Relaxed structures from a DFT study of SiCl2 adsorbed on bare Si(100), with buckled dimers (p(2×2))

They can include metastable forms and reference structures, such as a clean host or a free molecule. Learned potentials proposed many of the starting structures, and made any amorphous part.

A slab (Cl2H16Si57), relaxed in r2SCAN+rVV10 with the first 32 atoms held:
75
Lattice="10.8715 0 0 0 10.8715 0 0 0 30" pbc="T T F"
H 0.814 0.797 5.007
H 6.227 0.815 5
H 1.92 1.904 5.007
H 7.338 1.927 5
H 3.515 3.532 5.007
H 8.969 3.509 5
H 4.622 4.638 5.007
H 10.08 4.62 5
H 6.25 6.233 5.007
H 0.791 6.251 5
H 7.356 7.339 5.007
H 1.903 7.362 5
H 3.533 8.945 5
H 8.951 8.968 5.007
H 4.644 10.056 5
H 10.057 10.074 5.007
Si 0 0 5.929
Si 5.436 0 5.929
Si 2.718 2.718 5.929
Si 8.154 2.718 5.929
Si 0 5.436 5.929
Si 5.436 5.436 5.929
Si 2.718 8.154 5.929
Si 8.154 8.154 5.929
Si 4.077 1.359 7.287
Si 9.513 1.359 7.287
Si 1.359 4.077 7.287
Si 6.795 4.077 7.287
Si 4.077 6.795 7.287
Si 9.513 6.795 7.287
Si 1.359 9.513 7.287
Si 6.795 9.513 7.287
Si 5.482 2.656 8.633
Si 10.839 2.762 8.647
Si 2.708 5.445 8.646
Si 8.199 5.417 8.635
Si 5.392 8.202 8.636
Si 8.14 10.87 8.649
Si 2.717 0.018 8.653
Si 0.014 8.116 8.65
Si 4.083 4.013 9.887
Si 6.8 6.809 9.856
Si 1.343 1.412 9.95
Si 9.499 9.482 9.952
Si 6.819 1.327 10.094
Si 9.528 4.101 10.111
Si 1.354 6.778 10.078
Si 4.056 9.555 10.078
Si 5.495 5.383 11.104
Si 10.862 0.001 11.243
Si 2.697 2.774 11.312
Si 8.076 8.139 11.291
Si 2.686 8.183 11.433
Si 5.401 0.031 11.514
Si 8.183 2.7 11.474
Si 0.045 5.43 11.552
Si 4.16 6.674 12.456
Si 6.655 4.022 12.694
Si 9.678 1.385 12.77
Si 4.095 1.557 12.796
Si 9.533 6.941 12.776
Si 6.745 9.432 12.826
Si 1.234 9.544 12.755
Si 1.462 4.027 12.899
Si 2.048 0.737 13.503
Si 7.541 5.995 13.461
Si 8.839 10.214 13.516
Si 3.432 4.989 13.931
Si 5.797 7.528 13.918
Si 0.472 2.292 14.21
Si 5.057 3.194 14.239
Si 10.411 8.646 14.166
Si 4.196 6.651 15.496
Cl 2.829 8.179 15.805
Cl 4.886 6.055 17.34

A slab (Cl2H16Si57), relaxed in r2SCAN+rVV10 with the first 32 atoms held:
75
Lattice="10.8715 0 0 0 10.8715 0 0 0 30" pbc="T T F"
H 0.814 0.797 5.007
H 6.227 0.815 5
H 1.92 1.904 5.007
H 7.338 1.927 5
H 3.515 3.532 5.007
H 8.969 3.509 5
H 4.622 4.638 5.007
H 10.08 4.62 5
H 6.25 6.233 5.007
H 0.791 6.251 5
H 7.356 7.339 5.007
H 1.903 7.362 5
H 3.533 8.945 5
H 8.951 8.968 5.007
H 4.644 10.056 5
H 10.057 10.074 5.007
Si 0 0 5.929
Si 5.436 0 5.929
Si 2.718 2.718 5.929
Si 8.154 2.718 5.929
Si 0 5.436 5.929
Si 5.436 5.436 5.929
Si 2.718 8.154 5.929
Si 8.154 8.154 5.929
Si 4.077 1.359 7.287
Si 9.513 1.359 7.287
Si 1.359 4.077 7.287
Si 6.795 4.077 7.287
Si 4.077 6.795 7.287
Si 9.513 6.795 7.287
Si 1.359 9.513 7.287
Si 6.795 9.513 7.287
Si 5.474 2.683 8.635
Si 10.82 2.76 8.626
Si 8.153 5.427 8.649
Si 2.693 5.488 8.644
Si 5.399 8.166 8.646
Si 2.735 10.841 8.641
Si 8.17 0 8.656
Si 0.044 8.124 8.652
Si 1.311 1.349 9.864
Si 4.086 4.09 9.868
Si 6.763 6.79 9.951
Si 9.569 9.499 9.959
Si 6.819 1.34 10.069
Si 9.504 4.111 10.077
Si 1.384 6.827 10.131
Si 4.052 9.475 10.088
Si 2.646 2.768 11.085
Si 0.061 -0.001 11.308
Si 5.391 5.412 11.287
Si 8.155 8.15 11.255
Si 5.456 10.815 11.418
Si 8.191 2.696 11.462
Si 10.868 5.465 11.486
Si 2.717 8.19 11.616
Si 3.953 1.422 12.441
Si 1.331 3.912 12.66
Si 6.786 4.113 12.741
Si 9.679 1.387 12.756
Si 9.553 6.972 12.788
Si 6.801 9.376 12.77
Si 4.206 6.755 12.851
Si 1.299 9.657 12.936
Si 7.495 6.193 13.542
Si 8.856 10.221 13.499
Si 4.916 3.096 13.727
Si 3.226 4.772 13.738
Si 2.192 0.866 13.925
Si 0.366 2.417 14.216
Si 5.89 7.72 14.23
Si 10.424 8.665 14.213
Si 3.703 2.075 15.47
Cl 2.803 4.315 15.951
Cl 4.356 1.516 17.335

A slab (Cl2H16Si57), relaxed in r2SCAN+rVV10 with the first 32 atoms held:
75
Lattice="10.8715 0 0 0 10.8715 0 0 0 30" pbc="T T F"
H 0.814 0.797 5.007
H 6.227 0.815 5
H 1.92 1.904 5.007
H 7.338 1.927 5
H 3.515 3.532 5.007
H 8.969 3.509 5
H 4.622 4.638 5.007
H 10.08 4.62 5
H 6.25 6.233 5.007
H 0.791 6.251 5
H 7.356 7.339 5.007
H 1.903 7.362 5
H 3.533 8.945 5
H 8.951 8.968 5.007
H 4.644 10.056 5
H 10.057 10.074 5.007
Si 0 0 5.929
Si 5.436 0 5.929
Si 2.718 2.718 5.929
Si 8.154 2.718 5.929
Si 0 5.436 5.929
Si 5.436 5.436 5.929
Si 2.718 8.154 5.929
Si 8.154 8.154 5.929
Si 4.077 1.359 7.287
Si 9.513 1.359 7.287
Si 1.359 4.077 7.287
Si 6.795 4.077 7.287
Si 4.077 6.795 7.287
Si 9.513 6.795 7.287
Si 1.359 9.513 7.287
Si 6.795 9.513 7.287
Si 8.166 0.012 8.647
Si 5.503 2.67 8.638
Si 10.802 2.761 8.645
Si 8.15 5.419 8.649
Si 2.709 5.46 8.627
Si 0.037 8.137 8.65
Si 2.723 10.859 8.638
Si 5.4 8.165 8.656
Si 1.308 1.365 9.884
Si 4.127 4.084 9.856
Si 6.77 6.771 9.956
Si 9.546 9.524 9.954
Si 6.867 1.352 10.099
Si 9.444 4.082 10.114
Si 1.37 6.785 10.072
Si 4.059 9.521 10.074
Si 2.702 2.762 11.075
Si 8.153 8.153 11.235
Si 0.033 0.022 11.324
Si 5.422 5.379 11.31
Si 10.82 5.458 11.441
Si 5.492 10.854 11.425
Si 2.721 8.144 11.486
Si 8.149 2.71 11.626
Si 3.981 1.432 12.474
Si 1.435 4.04 12.561
Si 4.217 6.796 12.736
Si 9.465 6.905 12.753
Si 6.826 9.392 12.752
Si 1.211 9.455 12.775
Si 9.71 1.374 12.925
Si 6.582 4.016 12.956
Si 7.39 6.131 13.531
Si 8.902 10.15 13.537
Si 2.35 0.391 13.731
Si 3.116 5.05 13.803
Si 0.836 2.261 13.964
Si 4.517 3.13 14.008
Si 5.862 7.744 14.167
Si 10.419 8.534 14.192
Si 2.775 1.912 15.448
Cl 2.446 5.572 15.707
Cl 2.696 1.756 17.498
